Relaxed structures from a DFT study of Ti on Al's site in ScAl7N8 (Cm)

They can include metastable forms and reference structures, such as a clean host or a free molecule. Learned potentials proposed many of the starting structures, and made any amorphous part.

A periodic cell (Al27N32Sc4Ti, charge +1), relaxed in r2SCAN:
64
Lattice="-5.0116 6.3218 5.4805 5.0116 6.3218 -5.4805 -5.0257 6.3218 -5.484" pbc="T T T"
Al 0.031 11.02 -8.233
N -0.64 9.483 -7.42
Al -2.516 9.448 -7.317
Ti -2.48 12.645 -7.317
N -0.537 12.644 -7.305
Al 0.021 6.323 -5.46
N 1.977 6.323 -5.465
Al -4.996 9.484 -5.462
N -3.042 9.482 -5.469
Sc -0.008 9.485 -5.485
N 2.063 9.49 -5.49
N -2.953 12.644 -5.475
Al -4.994 15.805 -5.461
N -3.041 15.807 -5.469
Al 2.555 7.924 -4.575
N -0.588 7.813 -4.499
Al -2.472 7.884 -4.544
N -5.608 7.994 -4.5
N -5.605 10.967 -4.493
Al -2.468 11.049 -4.517
N -0.594 11.158 -4.497
Al -2.468 14.24 -4.517
N -5.605 14.322 -4.493
N -5.608 17.294 -4.501
Al -4.981 7.949 -2.752
N -3.081 4.73 -2.73
Al -0.003 4.749 -2.74
N 1.931 4.73 -2.741
N -3.081 7.915 -2.729
Al -0.005 7.897 -2.742
N 1.931 7.916 -2.741
Al -4.993 11.049 -2.732
N -3.086 11.048 -2.722
Al 0.023 11.087 -2.733
Al -4.993 14.24 -2.732
N -3.086 14.242 -2.722
N -0.611 6.323 -1.935
N -5.652 9.485 -1.939
N -0.635 12.645 -1.938
Al -2.44 3.164 -1.829
N -0.523 3.161 -1.827
Al -2.51 6.323 -1.846
Al -7.528 9.519 -1.837
Al -2.442 9.481 -1.829
N -0.524 9.485 -1.827
Al -7.458 12.645 -1.833
N -5.543 12.645 -1.828
Al -2.516 12.645 -1.846
N -3.022 6.323 0.01
Sc -0.035 6.323 0.014
Sc -5.02 9.482 -0.004
N -2.949 9.477 -0.009
N -7.964 12.645 -0.009
Al -4.967 6.323 0.053
Al -2.462 4.724 0.944
Al -2.462 7.921 0.944
Al -2.456 11.043 0.906
Al -7.483 11.084 0.937
N -5.606 7.809 0.984
N -5.599 11.155 0.982
N -3.081 4.763 2.749
Al -4.988 7.88 2.747
N -3.08 7.883 2.749
Sc -5.009 6.323 5.472

A periodic cell (Al27N32Sc4Ti, charge -1, atomic moments summing to 1.6 μB), relaxed in r2SCAN:
64
Lattice="-5.0116 6.3218 5.4805 5.0116 6.3218 -5.4805 -5.0257 6.3218 -5.484" pbc="T T T"
Al 0.002 11.065 -8.205
N -0.636 9.482 -7.427
Al -2.516 9.458 -7.343
Ti -2.719 12.645 -7.268
N -0.476 12.645 -7.278
Al 0.027 6.323 -5.458
N 1.985 6.323 -5.467
Sc 4.996 6.323 -5.48
Al -4.983 9.498 -5.46
N -3.031 9.491 -5.472
Sc -0.005 9.486 -5.492
N 2.065 9.515 -5.506
Sc -4.973 12.644 -5.511
Al -4.982 15.791 -5.459
N -3.031 15.798 -5.472
N -2.931 12.645 -5.225
Al -2.484 7.888 -4.553
Al 2.556 7.952 -4.576
N -0.613 7.813 -4.525
N -5.599 8.003 -4.504
N -5.603 10.97 -4.496
Al -2.446 11.057 -4.475
N -0.561 11.142 -4.474
Al -2.446 14.233 -4.475
N -5.603 14.319 -4.496
N -5.6 17.286 -4.504
N 1.878 4.591 -2.848
Al 0.008 4.73 -2.763
Al 0.009 7.915 -2.763
N 1.878 8.055 -2.848
N -3.083 4.727 -2.744
Al -5.009 7.903 -2.725
N -3.083 7.919 -2.744
Al -4.982 11.043 -2.745
N -3.079 11.028 -2.682
Al 0.043 11.083 -2.723
Al -4.982 14.247 -2.744
N -3.079 14.261 -2.682
N -0.618 6.323 -2
Al -2.513 6.323 -1.856
Al -7.527 9.51 -1.863
N -5.647 9.485 -1.946
N -0.631 12.645 -1.938
Al -2.441 3.182 -1.826
N -0.533 3.152 -1.82
Al -2.44 9.464 -1.826
N -0.532 9.493 -1.819
Al -7.445 12.645 -1.825
N -5.53 12.645 -1.831
Al -2.514 12.645 -1.842
Al -4.995 6.323 0.028
N -3.015 6.323 0.011
Sc -5.016 9.481 -0.012
N -2.946 9.452 -0.025
N -7.982 12.645 -0.013
Al -2.453 4.74 0.941
Al -2.453 7.905 0.941
Al -2.456 11.016 0.904
Al -7.496 11.079 0.927
N -5.572 7.826 1.006
N -5.624 11.155 0.955
N -3.065 4.785 2.759
Al -4.969 7.884 2.758
N -3.065 7.861 2.759

A periodic cell (Al27N32Sc4Ti, charge -3, atomic moments summing to 1.3 μB), relaxed in r2SCAN:
64
Lattice="-5.0116 6.3218 5.4805 5.0116 6.3218 -5.4805 -5.0257 6.3218 -5.484" pbc="T T T"
Al -0.041 11.016 -8.231
N -0.622 9.445 -7.394
Al -2.497 9.443 -7.332
N -0.341 12.647 -7.306
Ti -2.785 12.662 -7.349
N -2.941 6.323 -5.476
N 2.016 6.324 -5.482
Al -4.958 9.534 -5.488
N -3.004 9.476 -5.467
N 2.077 9.534 -5.528
Al -4.957 15.747 -5.494
N -3 15.814 -5.471
Al 0.057 6.325 -5.413
Sc 0.008 9.461 -5.449
Al -0.048 12.643 -5.428
N -2.889 12.64 -5.283
N -5.573 8.017 -4.553
Al 2.59 7.976 -4.607
N -0.572 7.795 -4.463
Al -2.448 7.882 -4.509
N -5.596 10.975 -4.489
Al -2.46 11.068 -4.499
N -0.575 11.125 -4.463
Al -2.463 14.217 -4.502
N -5.604 14.312 -4.486
N -5.586 17.265 -4.545
N 1.98 4.548 -2.869
N 2.012 8.118 -2.888
N -3.171 4.663 -2.779
Al -5.049 7.952 -2.753
N -3.163 7.977 -2.771
Al -4.965 11.063 -2.752
Al 0.062 4.915 -2.661
N -3.063 11.037 -2.689
Al 0.049 11.058 -2.721
Al -4.969 14.23 -2.75
N -3.066 14.253 -2.691
Al 0.088 7.714 -2.633
N -1.051 6.298 -1.967
Al -7.5 9.533 -1.859
N -5.625 9.527 -1.918
Al -2.492 12.645 -1.856
N -0.61 12.644 -1.942
Al -2.425 3.203 -1.849
N -0.518 3.171 -1.835
Al -2.832 6.318 -1.83
Al -2.424 9.445 -1.844
N -0.52 9.476 -1.833
Al -7.429 12.647 -1.811
N -5.516 12.647 -1.806
Sc -0.012 6.334 -0.193
N -2.941 9.438 -0.04
Sc -5.008 9.499 0.025
Sc -10.025 12.639 -0.005
N -3.123 6.324 0.092
Al -2.447 4.756 0.942
Al -2.454 7.892 0.945
Al -2.434 10.996 0.885
N -5.59 7.838 1.019
Al -7.464 11.084 0.965
N -5.588 11.168 1.002
N -3.056 4.798 2.773
Al -4.963 7.907 2.76
N -3.059 7.855 2.775

A periodic cell (Al27N32Sc4Ti, charge -3, atomic moments summing to 2.5 μB), relaxed in r2SCAN:
64
Lattice="-5.0116 6.3218 5.4805 5.0116 6.3218 -5.4805 -5.0257 6.3218 -5.484" pbc="T T T"
Al -0.023 11.039 -8.213
N -0.617 9.454 -7.392
Ti -2.728 12.645 -7.412
Al -2.498 9.422 -7.327
N -0.377 12.645 -7.285
N -2.985 6.322 -5.476
Sc 4.962 6.322 -5.454
Al -4.97 9.534 -5.481
N -3.016 9.476 -5.465
N 2.089 9.506 -5.515
Al -4.969 15.753 -5.482
N -3.013 15.812 -5.466
Al 0.042 6.322 -5.433
Sc 0.028 9.459 -5.449
Al -0.011 12.644 -5.439
N -2.89 12.646 -5.28
N -0.612 7.796 -4.499
Al -2.48 7.882 -4.526
Al 2.58 7.912 -4.541
N -5.573 8.043 -4.522
N -5.602 10.986 -4.489
Al -2.448 11.071 -4.514
N -0.558 11.13 -4.467
Al -2.447 14.218 -4.511
N -5.602 14.302 -4.489
N -5.573 17.245 -4.522
N 1.893 4.442 -2.883
N 1.887 8.212 -2.888
N -3.129 4.695 -2.749
Al 0.059 4.825 -2.703
Al 0.059 7.821 -2.703
Al -5.032 7.927 -2.733
N -3.128 7.951 -2.749
N -3.071 11.028 -2.709
Al -4.974 11.055 -2.749
Al 0.049 11.069 -2.716
Al -4.974 14.234 -2.748
N -3.072 14.262 -2.709
N -0.865 6.321 -1.987
Al -7.51 9.547 -1.85
N -5.63 9.511 -1.915
Al -2.509 12.645 -1.878
N -0.624 12.645 -1.939
Al -2.435 3.184 -1.832
N -0.535 3.16 -1.828
Al -2.68 6.323 -1.835
Al -2.434 9.462 -1.833
N -0.536 9.487 -1.827
Al -7.447 12.645 -1.805
N -5.533 12.644 -1.815
Sc 0.045 6.322 -0.126
Sc -4.989 9.506 0.028
N -2.928 9.461 -0.034
N -3.029 12.645 -0.049
N -3.07 6.323 0.059
Al -2.45 4.739 0.946
Al -2.451 7.908 0.946
Al -2.433 11.054 0.939
N -5.569 7.836 1.014
Al -7.492 11.085 0.955
N -5.621 11.169 0.982
N -3.061 4.811 2.772
N -3.06 7.838 2.773
Al -4.962 7.899 2.765

A periodic cell (Al27N32Sc4Ti, charge -2, atomic moments summing to 2.1 μB), relaxed in r2SCAN:
64
Lattice="-5.0116 6.3218 5.4805 5.0116 6.3218 -5.4805 -5.0257 6.3218 -5.484" pbc="T T T"
Al -0.016 11.043 -8.218
N -0.624 9.464 -7.41
Al -2.503 9.444 -7.342
Ti -2.748 12.645 -7.293
N -0.432 12.645 -7.306
N 2.003 6.323 -5.473
Sc 5.007 6.323 -5.48
Al -4.97 9.516 -5.473
N -3.015 9.482 -5.469
Sc 0.004 9.475 -5.47
N 2.072 9.525 -5.516
Al -0.019 12.645 -5.452
Al -4.97 15.773 -5.473
N -3.015 15.807 -5.469
Al 0.044 6.323 -5.438
N -2.929 12.645 -5.237
Al 2.569 7.966 -4.583
N -0.592 7.803 -4.499
Al -2.466 7.884 -4.533
N -5.59 8.012 -4.525
N -5.602 10.974 -4.492
Al -2.455 11.065 -4.484
N -0.569 11.136 -4.472
Al -2.455 14.224 -4.484
N -5.602 14.316 -4.492
N -5.59 17.277 -4.525
N 1.925 4.543 -2.868
N 1.925 8.103 -2.868
N -3.124 4.703 -2.758
N -3.124 7.943 -2.758
Al 0.055 4.819 -2.709
Al 0.055 7.827 -2.709
Al -5.028 7.924 -2.738
N -3.07 11.028 -2.683
Al -4.973 11.051 -2.747
Al 0.046 11.071 -2.724
Al -4.973 14.238 -2.747
N -3.07 14.262 -2.683
N -0.837 6.323 -1.99
Al -7.514 9.524 -1.861
N -5.636 9.504 -1.93
N -0.621 12.645 -1.94
Al -2.431 3.194 -1.835
N -0.524 3.165 -1.826
Al -2.656 6.323 -1.847
Al -2.431 9.451 -1.835
N -0.524 9.48 -1.826
Al -7.437 12.645 -1.819
N -5.522 12.645 -1.819
Al -2.504 12.645 -1.849
Sc 0.018 6.323 -0.1
N -3.073 6.323 0.042
N -2.94 9.443 -0.036
Sc -5.008 9.493 0.01
N -7.969 12.645 -0.006
Al -2.454 4.747 0.941
Al -2.454 7.898 0.942
Al -2.443 11.002 0.897
Al -7.477 11.084 0.947
N -5.581 7.831 1.009
N -5.603 11.165 0.981
N -3.061 4.794 2.765
Al -4.965 7.896 2.757
N -3.061 7.852 2.765

A periodic cell (Al27N32Sc4Ti, atomic moments summing to 0.8 μB), relaxed in r2SCAN:
64
Lattice="-5.0116 6.3218 5.4805 5.0116 6.3218 -5.4805 -5.0257 6.3218 -5.484" pbc="T T T"
Al 0.03 11.043 -8.219
N -0.636 9.481 -7.425
Ti -2.576 12.642 -7.38
Al -2.513 9.441 -7.323
N -0.48 12.64 -7.299
Al 0.025 6.323 -5.458
N 1.981 6.324 -5.455
Sc 5.004 6.323 -5.479
Al -4.991 9.489 -5.456
N -3.038 9.488 -5.468
Sc -0.01 9.491 -5.489
N 2.061 9.503 -5.494
Sc -5.019 12.642 -5.479
Al -4.99 15.799 -5.457
N -3.037 15.804 -5.468
N -2.966 12.651 -5.361
Al 2.552 7.944 -4.569
N -0.601 7.814 -4.513
Al -2.479 7.889 -4.547
N -5.608 8.001 -4.498
N -5.609 10.969 -4.492
Al -2.464 11.074 -4.508
N -0.582 11.153 -4.484
Al -2.46 14.221 -4.505
N -5.607 14.318 -4.494
N -5.606 17.288 -4.498
N 1.9 4.638 -2.789
Al -0.005 4.731 -2.755
Al -0.01 7.916 -2.756
N 1.893 8.008 -2.782
N -3.069 4.728 -2.734
Al -4.986 7.919 -2.738
N -3.072 7.917 -2.734
Al -4.986 11.046 -2.737
N -3.081 11.044 -2.705
Al 0.032 11.088 -2.729
Al -4.985 14.242 -2.738
N -3.081 14.247 -2.704
N -0.596 6.323 -1.963
N -5.647 9.484 -1.944
N -0.634 12.645 -1.934
Al -2.442 3.167 -1.825
N -0.53 3.154 -1.821
Al -2.503 6.323 -1.846
Al -7.525 9.527 -1.842
Al -2.443 9.479 -1.828
N -0.531 9.493 -1.82
Al -7.451 12.645 -1.826
N -5.536 12.644 -1.827
Al -2.515 12.645 -1.839
Al -4.988 6.322 0.031
N -3.02 6.323 0.012
Sc -5.021 9.477 -0.009
N -2.95 9.463 -0.016
N -7.974 12.645 -0.007
Al -2.463 4.736 0.944
Al -2.462 7.909 0.943
Al -2.457 11.023 0.905
Al -7.488 11.08 0.933
N -5.59 7.815 0.995
N -5.611 11.154 0.969
N -3.073 4.778 2.757
Al -4.979 7.88 2.751
N -3.072 7.868 2.756

A periodic cell (Al27N32Sc4Ti, charge +1), relaxed in r2SCAN:
64
Lattice="-5.0116 6.3218 5.4805 5.0116 6.3218 -5.4805 -5.0257 6.3218 -5.484" pbc="T T T"
Al 0.017 11.052 -8.213
N -0.635 9.485 -7.419
Al -2.52 9.479 -7.323
Al -2.445 12.642 -7.302
N -0.531 12.642 -7.301
Ti -0.018 6.321 -5.465
N 1.966 6.32 -5.465
Al -4.994 9.475 -5.46
N -3.037 9.479 -5.466
Sc -0.01 9.509 -5.487
N 2.056 9.478 -5.483
N -2.964 12.642 -5.485
Al -4.994 15.808 -5.462
N -3.037 15.805 -5.468
N -0.598 7.828 -4.463
Al -2.504 7.901 -4.528
Al 2.559 7.934 -4.526
N -5.601 7.981 -4.499
N -5.612 10.958 -4.506
Al -2.473 11.08 -4.543
N -0.592 11.16 -4.491
Al -2.473 14.204 -4.545
N -5.611 14.327 -4.506
N -5.601 17.302 -4.499
Al -4.983 11.014 -2.764
Al -4.982 14.27 -2.763
N -3.083 4.726 -2.725
Al 0.042 4.749 -2.691
N 1.94 4.753 -2.723
Al -4.994 7.91 -2.733
N -3.084 7.914 -2.723
Al 0.042 7.89 -2.688
N 1.94 7.887 -2.724
N -3.082 11.046 -2.729
Al 0.023 11.082 -2.733
N -3.081 14.239 -2.73
N -0.629 6.319 -1.94
N -5.646 9.477 -1.939
Al -7.484 12.642 -1.857
N -5.559 12.642 -1.889
Al -2.507 12.642 -1.871
N -0.629 12.643 -1.927
Al -2.442 3.159 -1.826
N -0.526 3.153 -1.82
Al -2.516 6.32 -1.838
Al -7.532 9.483 -1.845
Al -2.442 9.482 -1.825
N -0.526 9.488 -1.822
Al -4.982 6.32 0.027
N -3.03 6.321 0.017
Sc -0.01 6.321 0.005
Sc -5.023 9.454 -0.006
N -2.955 9.484 -0.001
Sc -10.006 12.641 -0.009
N -7.913 12.642 -0.007
Al -2.467 4.726 0.94
Al -2.467 7.914 0.941
N -5.603 7.801 0.989
Al -2.453 11.029 0.956
Al -7.515 11.059 0.952
N -5.609 11.135 1.016
Al -4.988 7.882 2.746
N -3.079 4.751 2.753
N -3.078 7.89 2.754

A periodic cell (Al27N32Sc4Ti, charge -1, atomic moments summing to 1.4 μB), relaxed in r2SCAN:
64
Lattice="-5.0116 6.3218 5.4805 5.0116 6.3218 -5.4805 -5.0257 6.3218 -5.484" pbc="T T T"
Al 0.011 11.05 -8.188
N -0.659 9.493 -7.425
Al -2.529 9.483 -7.325
Al -2.454 12.642 -7.31
N -0.545 12.642 -7.299
Al -2.528 15.801 -7.325
Sc 0.003 9.379 -5.487
Al -4.993 9.472 -5.451
N -3.052 9.478 -5.471
N 2.09 9.482 -5.475
N -2.94 12.642 -5.481
Al -4.992 15.812 -5.45
N -3.052 15.806 -5.471
Sc -5.013 12.642 -5.437
Al -2.447 11.061 -4.558
Al -2.446 14.224 -4.557
Al -2.515 7.885 -4.51
Al 2.57 7.92 -4.543
N -5.577 7.996 -4.471
N -5.605 10.95 -4.499
N -0.571 11.13 -4.524
N -5.605 14.333 -4.499
N -5.578 17.288 -4.471
N -0.682 7.845 -4.372
Al 0.026 11.062 -2.765
N -3.105 4.729 -2.688
Al 0.013 4.758 -2.693
N 1.928 4.758 -2.726
Al -5 7.912 -2.708
N -3.104 7.912 -2.688
Al 0.013 7.882 -2.693
N 1.928 7.883 -2.726
Al -4.98 11.008 -2.743
N -3.062 11.044 -2.747
N -3.063 14.24 -2.747
Al -4.981 14.276 -2.742
N -5.627 12.642 -2.01
N -0.592 12.642 -1.99
N -0.625 6.32 -1.874
N -5.67 9.469 -1.945
Al -7.525 12.642 -1.864
Al -2.464 12.642 -1.875
N -0.522 3.141 -1.801
Al -2.436 3.156 -1.816
Al -2.511 6.32 -1.818
Al -2.435 9.484 -1.816
N -0.522 9.5 -1.801
Ti -4.993 12.642 -0.151
Al -4.986 6.32 0.028
N -3.031 6.32 0.031
N -2.921 9.48 0.005
Sc -5.009 9.583 -0.006
N -7.986 12.642 -0.019
N -2.828 12.642 -0.006
Sc -0.058 12.642 -0.016
Al -2.462 4.72 0.941
Al -2.462 7.92 0.941
Al -2.442 11.042 0.938
N -5.583 7.833 0.956
Al -7.526 11.078 0.971
N -5.693 11.117 1.108
N -3.089 4.737 2.742
Al -4.985 7.9 2.716
N -3.089 7.903 2.742

A periodic cell (Al27N32Sc4Ti, charge -3, atomic moments summing to 2.6 μB), relaxed in r2SCAN:
64
Lattice="-5.0116 6.3218 5.4805 5.0116 6.3218 -5.4805 -5.0257 6.3218 -5.484" pbc="T T T"
Al 0.011 11.039 -8.179
N -0.685 9.501 -7.43
Al -2.541 9.477 -7.328
Al -2.459 12.642 -7.323
N -0.552 12.642 -7.307
Al -2.54 15.807 -7.327
Sc 0.034 9.287 -5.513
N -3.066 9.48 -5.485
N 2.132 9.507 -5.475
N -2.923 12.642 -5.491
N -3.065 15.804 -5.485
N 2.474 6.32 -5.449
Al -4.993 9.485 -5.442
Sc -4.996 12.642 -5.397
Al -4.993 15.799 -5.442
Al -2.424 11.045 -4.577
N -0.556 11.108 -4.562
Al -2.424 14.239 -4.577
Al -2.551 7.864 -4.525
Al 2.589 7.94 -4.539
N -5.59 10.952 -4.479
N -5.59 14.332 -4.479
N -5.554 8.033 -4.449
N -5.554 17.251 -4.449
N -0.74 7.846 -4.345
N -3.04 11.024 -2.781
Al 0.007 11.06 -2.79
N -3.041 14.26 -2.781
N -3.113 4.736 -2.671
Al -0.007 4.761 -2.697
N 1.913 4.757 -2.727
Al -5 7.923 -2.699
N -3.113 7.905 -2.671
Al -0.007 7.879 -2.697
N 1.914 7.884 -2.727
Al -4.984 11.052 -2.667
Al -4.984 14.232 -2.667
N -5.735 12.642 -2.099
N -0.615 12.642 -2.051
N -5.696 9.461 -1.95
Al -2.52 12.642 -1.863
N -0.525 3.14 -1.798
Al -2.434 3.155 -1.821
Al -2.506 6.32 -1.807
N -0.62 6.32 -1.84
Al -2.434 9.486 -1.821
N -0.525 9.5 -1.798
Al -7.555 12.642 -1.848
Ti -4.785 12.642 -0.12
Al -4.986 6.32 0.022
N -3.028 6.32 0.04
N -2.879 9.456 0.005
Sc -4.977 9.675 -0.032
N -8.084 12.642 -0.019
Sc -0.208 12.642 -0.031
N -5.567 7.853 0.918
Al -2.422 11.022 0.942
Al -2.443 4.728 0.957
Al -2.443 7.912 0.957
Al -7.563 11.099 0.956
N -5.751 11.116 1.135
N -3.12 4.725 2.735
Al -5.004 7.903 2.69
N -3.12 7.916 2.735

A periodic cell (Al27N32Sc4Ti, charge -2, atomic moments summing to 2.1 μB), relaxed in r2SCAN:
64
Lattice="-5.0116 6.3218 5.4805 5.0116 6.3218 -5.4805 -5.0257 6.3218 -5.484" pbc="T T T"
Al 0.006 11.053 -8.187
N -0.677 9.511 -7.438
Al -2.535 9.485 -7.329
Al -2.46 12.642 -7.314
N -0.553 12.643 -7.297
Al -2.535 15.799 -7.331
Sc 0.01 9.317 -5.509
N -3.061 9.474 -5.478
N 2.106 9.492 -5.475
N -2.937 12.643 -5.485
N -3.054 15.81 -5.477
Al -4.996 9.469 -5.446
Sc -5.01 12.643 -5.4
Al -4.991 15.815 -5.444
Al 2.566 7.919 -4.557
Al -2.438 11.051 -4.568
Al -2.436 14.231 -4.565
Al -2.532 7.875 -4.51
N -5.578 7.996 -4.468
N -5.599 10.939 -4.492
N -0.567 11.115 -4.541
N -5.596 14.347 -4.49
N -5.574 17.287 -4.467
N -0.719 7.849 -4.33
N -3.054 11.035 -2.76
Al 0.027 11.057 -2.782
N -3.052 14.248 -2.76
N -3.113 4.733 -2.678
Al 0.004 4.76 -2.677
N 1.92 4.761 -2.733
Al -5.007 7.91 -2.708
N -3.116 7.908 -2.676
Al 0.001 7.882 -2.678
N 1.917 7.879 -2.733
Al -4.989 11.019 -2.706
Al -4.988 14.263 -2.698
N -5.64 12.639 -2.075
N -5.689 9.454 -1.959
N -0.584 12.643 -2.021
Al -7.496 12.64 -1.863
Al -2.453 12.641 -1.904
N -0.523 3.135 -1.797
Al -2.436 3.156 -1.816
Al -2.511 6.321 -1.807
N -0.624 6.321 -1.839
Al -2.437 9.484 -1.815
N -0.522 9.507 -1.794
Ti -4.905 12.649 -0.097
Al -4.99 6.32 0.031
N -3.032 6.321 0.041
N -2.91 9.47 0.006
Sc -5.006 9.642 -0.029
N -8.019 12.642 -0.025
N -2.737 12.636 -0.031
Sc -0.098 12.642 -0.031
Al -2.453 4.721 0.946
N -5.577 7.846 0.94
Al -2.452 7.92 0.947
Al -2.438 11.036 0.926
Al -7.535 11.091 0.97
N -5.719 11.118 1.147
N -3.095 4.732 2.74
Al -4.983 7.906 2.699
N -3.093 7.906 2.741

A periodic cell (Al27N32Sc4Ti, atomic moments summing to 0.8 μB), relaxed in r2SCAN:
64
Lattice="-5.0116 6.3218 5.4805 5.0116 6.3218 -5.4805 -5.0257 6.3218 -5.484" pbc="T T T"
Al 0.011 11.041 -8.2
N -0.637 9.467 -7.414
Al -2.52 9.471 -7.322
Al -2.451 12.637 -7.304
N -0.538 12.636 -7.296
Al -2.519 15.802 -7.322
Al -4.997 9.461 -5.458
N -3.05 9.479 -5.469
Sc -0.003 9.483 -5.471
N 2.067 9.467 -5.477
Sc -5.034 12.636 -5.471
N -2.962 12.637 -5.482
Al -4.998 15.811 -5.459
N -3.052 15.794 -5.469
Al -2.501 7.908 -4.514
Al 2.555 7.895 -4.541
N -5.59 7.976 -4.484
N -5.613 10.945 -4.517
Al -2.472 11.071 -4.544
N -0.592 11.155 -4.496
Al -2.472 14.203 -4.544
N -5.614 14.328 -4.517
N -5.591 17.295 -4.485
N -0.638 7.889 -4.408
Al -4.981 11.012 -2.776
Al -4.982 14.26 -2.776
N -3.097 4.718 -2.704
Al 0.037 4.735 -2.69
N 1.943 4.746 -2.718
Al -4.999 7.91 -2.719
N -3.096 7.909 -2.704
Al 0.039 7.893 -2.69
N 1.944 7.884 -2.719
N -3.076 11.039 -2.731
Al 0.022 11.071 -2.739
N -3.077 14.232 -2.732
N -5.577 12.635 -1.977
N -0.624 6.314 -1.923
N -5.648 9.483 -1.933
Al -7.483 12.635 -1.872
N -0.609 12.637 -1.94
Al -2.44 3.149 -1.819
N -0.528 3.136 -1.807
Al -2.512 6.313 -1.835
Al -2.44 9.479 -1.819
N -0.527 9.492 -1.808
Al -2.495 12.636 -1.844
Al -4.984 6.315 0.027
N -3.031 6.315 0.021
Sc -5.015 9.467 0.01
N -2.945 9.483 0.004
Sc -10.014 12.635 -0.007
N -7.899 12.636 -0.01
Ti -5.133 12.636 -0.028
N -2.959 12.635 0.003
Al -2.465 4.713 0.938
Al -2.466 7.915 0.939
Al -2.458 11.054 0.941
N -5.604 7.796 0.984
Al -7.513 11.042 0.966
N -5.65 11.061 1.073
N -3.085 4.74 2.745
Al -4.989 7.881 2.741
N -3.084 7.888 2.748

A periodic cell (Al27N32Sc4Ti, charge +1), relaxed in r2SCAN:
64
Lattice="-5.0116 6.3218 5.4805 5.0116 6.3218 -5.4805 -5.0257 6.3218 -5.484" pbc="T T T"
Al 0.028 11.008 -8.227
N -0.64 9.475 -7.42
Al -2.52 9.478 -7.33
Al -2.482 12.624 -7.298
N -0.548 12.596 -7.281
Al -2.561 15.818 -7.316
N -2.961 6.323 -5.484
Al 0.029 6.324 -5.456
N 1.984 6.323 -5.468
Al -4.979 9.516 -5.487
N -3.039 9.485 -5.469
Sc -0.011 9.487 -5.488
N 2.064 9.484 -5.483
N -2.96 12.645 -5.479
Al -4.99 15.801 -5.452
N -3.035 15.807 -5.465
Al -2.454 7.891 -4.571
N -0.582 7.812 -4.492
Al 2.507 7.916 -4.55
N -5.619 8.01 -4.526
N -5.605 10.97 -4.494
Al -2.47 11.08 -4.538
N -0.591 11.151 -4.488
Al -2.472 14.211 -4.536
N -5.608 14.32 -4.493
N -5.606 17.295 -4.5
N -3.082 4.727 -2.726
Al 0.028 4.763 -2.734
N 1.935 4.751 -2.726
Ti -5.019 7.914 -2.732
N -3.067 7.923 -2.727
Al 0.032 7.884 -2.733
N 1.957 7.887 -2.721
Al -4.977 11.087 -2.748
N -3.079 11.052 -2.724
Al 0.029 11.083 -2.736
Al -4.988 14.242 -2.736
N -3.081 14.241 -2.728
N -0.627 6.326 -1.938
N -5.66 9.517 -1.939
N -0.629 12.644 -1.947
Al -2.439 3.157 -1.828
N -0.523 3.165 -1.831
Al -2.5 6.296 -1.826
Al -2.421 9.513 -1.808
N -0.514 9.484 -1.821
Al -7.458 12.648 -1.831
N -5.542 12.649 -1.822
Al -2.511 12.651 -1.847
N -3.032 6.32 0.018
Sc -0.008 6.329 0.003
Sc -5.022 9.498 0.021
N -2.953 9.485 0.001
Sc -0.003 12.629 -0.026
Al -4.977 6.315 0.063
Al -2.463 4.725 0.946
Al -2.464 7.918 0.947
Al -7.483 11.081 0.943
Al -2.465 11.052 0.945
N -5.598 7.817 0.985
N -5.601 11.166 0.991
Al -4.981 7.887 2.747
N -3.074 4.759 2.757
N -3.076 7.887 2.754

A periodic cell (Al27N32Sc4Ti, charge -1, atomic moments summing to 1.5 μB), relaxed in r2SCAN:
64
Lattice="-5.0116 6.3218 5.4805 5.0116 6.3218 -5.4805 -5.0257 6.3218 -5.484" pbc="T T T"
Al 0.033 10.982 -8.232
N -0.641 9.447 -7.43
Al -2.518 9.477 -7.332
Al -2.458 12.602 -7.292
Al -2.565 15.853 -7.318
N -0.577 12.433 -7.249
Sc -5.018 6.342 -5.459
Al 0.025 6.305 -5.466
N 1.974 6.322 -5.461
Al -4.982 9.497 -5.463
N -3.025 9.489 -5.471
Sc -0.024 9.506 -5.493
N 2.048 9.497 -5.481
N -2.976 12.645 -5.474
Al -5.003 15.807 -5.46
N -3.058 15.799 -5.459
N -5.628 8.022 -4.558
N -0.558 7.813 -4.513
Al -2.449 7.885 -4.548
Al 2.549 7.924 -4.548
N -5.601 10.996 -4.52
Al -2.466 11.085 -4.535
N -0.593 11.167 -4.479
Al -2.477 14.206 -4.53
N -5.608 14.319 -4.499
N -5.606 17.289 -4.5
Al 0.026 4.743 -2.766
Al -4.982 11.124 -2.761
N -3.067 4.713 -2.737
N 1.926 4.739 -2.732
N -2.973 7.903 -2.741
Al 0.039 7.882 -2.747
N 1.972 7.886 -2.711
N -3.075 11.057 -2.724
Al 0.01 11.099 -2.729
Al -4.985 14.242 -2.745
N -3.083 14.239 -2.713
Ti -5.07 7.934 -2.528
N -0.607 6.31 -1.964
N -5.751 9.711 -1.944
N -0.631 12.646 -1.908
Al -2.432 3.16 -1.82
N -0.522 3.171 -1.825
Al -2.492 6.314 -1.849
Al -2.436 9.468 -1.821
N -0.504 9.484 -1.829
Al -2.506 12.647 -1.83
Al -7.456 12.651 -1.836
N -5.543 12.686 -1.836
Sc -5.015 9.402 -0.07
N -3.011 6.319 0.013
Sc -0.016 6.334 -0.024
Al -4.986 6.354 0.025
N -2.918 9.49 0.003
N -7.948 12.642 -0.012
Al -2.463 4.734 0.946
Al -2.466 7.921 0.938
Al -2.466 11.049 0.941
Al -7.458 11.068 0.928
N -5.63 7.79 1.046
N -5.588 11.137 0.962
N -3.111 4.789 2.742
Al -4.991 7.886 2.767
N -3.083 7.89 2.754
